Relaxed structures: In0.6875Ga0.3125As/In0.25Al0.75As0.5625Sb0.4375 on InP(001)

Each layer is strained to the substrate's lattice, and an alloy is one quasirandom cell.

A superlattice of the two layers (Al17As39Ga6In25Sb9), relaxed in r2SCAN:
96
Lattice="8.3226 0 0 0 8.3226 0 0 0 36.2434" pbc="T T T"
Ga 4.175 8.314 0.616
In 8.32 0.045 0.708
In 8.287 4.109 0.745
In 4.2 4.167 0.673
As 2.217 0.011 2.136
As 2.102 4.141 2.214
As 6.113 8.321 2.151
As 6.221 4.147 2.285
In 2.128 6.245 3.746
In 2.148 2.071 3.785
In 6.18 2.051 3.804
In 6.201 6.26 3.763
As 0.007 2.063 5.292
As 8.32 6.257 5.259
As 4.172 6.145 5.389
As 4.159 2.177 5.458
In 8.302 4.178 6.849
Ga 4.178 4.19 6.885
In 4.179 8.297 6.865
In 8.301 8.305 6.852
As 2.179 4.259 8.317
As 6.14 4.164 8.399
As 2.077 8.225 8.369
As 6.24 0.001 8.452
In 2.113 2.08 9.786
Ga 6.198 2.075 9.797
Ga 2.12 6.248 9.779
Ga 6.21 6.249 9.79
As 0.008 6.237 11.082
As 8.223 2.084 11.172
As 4.161 6.34 11.212
As 4.25 1.976 11.296
In 4.165 4.178 12.702
In 8.318 4.188 12.685
Ga 4.184 8.302 12.744
In 8.307 8.296 12.713
As 2.074 4.167 14.241
As 6.249 4.177 14.228
As 2.173 8.317 14.199
As 6.155 8.303 14.232
In 2.087 2.084 15.801
In 6.243 2.108 15.781
In 2.105 6.239 15.82
In 6.22 6.212 15.806
As 4.176 2.215 17.372
As 8.315 2.169 17.383
As 4.18 6.141 17.414
As 8.306 6.15 17.363
In 4.25 0.036 18.795
Al 8.311 4.174 18.83
In 8.228 8.31 18.831
Al 4.176 4.16 18.869
As 2.071 4.228 20.216
As 6.256 4.144 20.262
As 6.222 0.02 20.489
Sb 2.095 8.245 20.461
Al 6.187 6.188 21.697
Al 6.248 2.135 21.77
In 2.046 2.23 21.931
Al 2.164 6.059 21.852
As 4.231 6.098 23.183
As 8.149 2.109 23.349
As 4.306 2.196 23.255
Sb 8.279 6.218 23.319
Al 4.3 4.16 24.692
In 4.246 8.297 24.673
Al 8.192 0.116 24.802
Al 8.177 4.054 24.817
Sb 2.114 4.121 26.189
As 6.199 4.137 26.237
As 6.286 0.037 26.349
Sb 2.018 0.054 26.336
Al 6.254 6.2 27.587
Al 6.168 2.144 27.712
Al 2.058 6.197 27.791
Al 2.205 2.147 27.92
Sb 4.23 6.141 29.241
As 4.251 2.23 29.259
Sb 8.284 2.212 29.315
Sb 8.242 6.094 29.293
In 4.296 0.11 30.764
Al 4.217 4.078 30.892
In 8.167 8.305 30.909
Al 8.281 4.163 31.078
As 2.151 4.197 32.298
As 6.175 4.12 32.448
Sb 2.122 8.249 32.407
As 6.175 0.031 32.571
Al 6.104 6.224 33.817
Al 6.204 2.086 33.93
Al 2.253 6.102 33.857
In 2.093 2.165 33.979
Sb 0.009 6.208 35.222
As 4.264 2.011 35.442
As 8.198 2.104 35.356
As 4.187 6.293 35.364
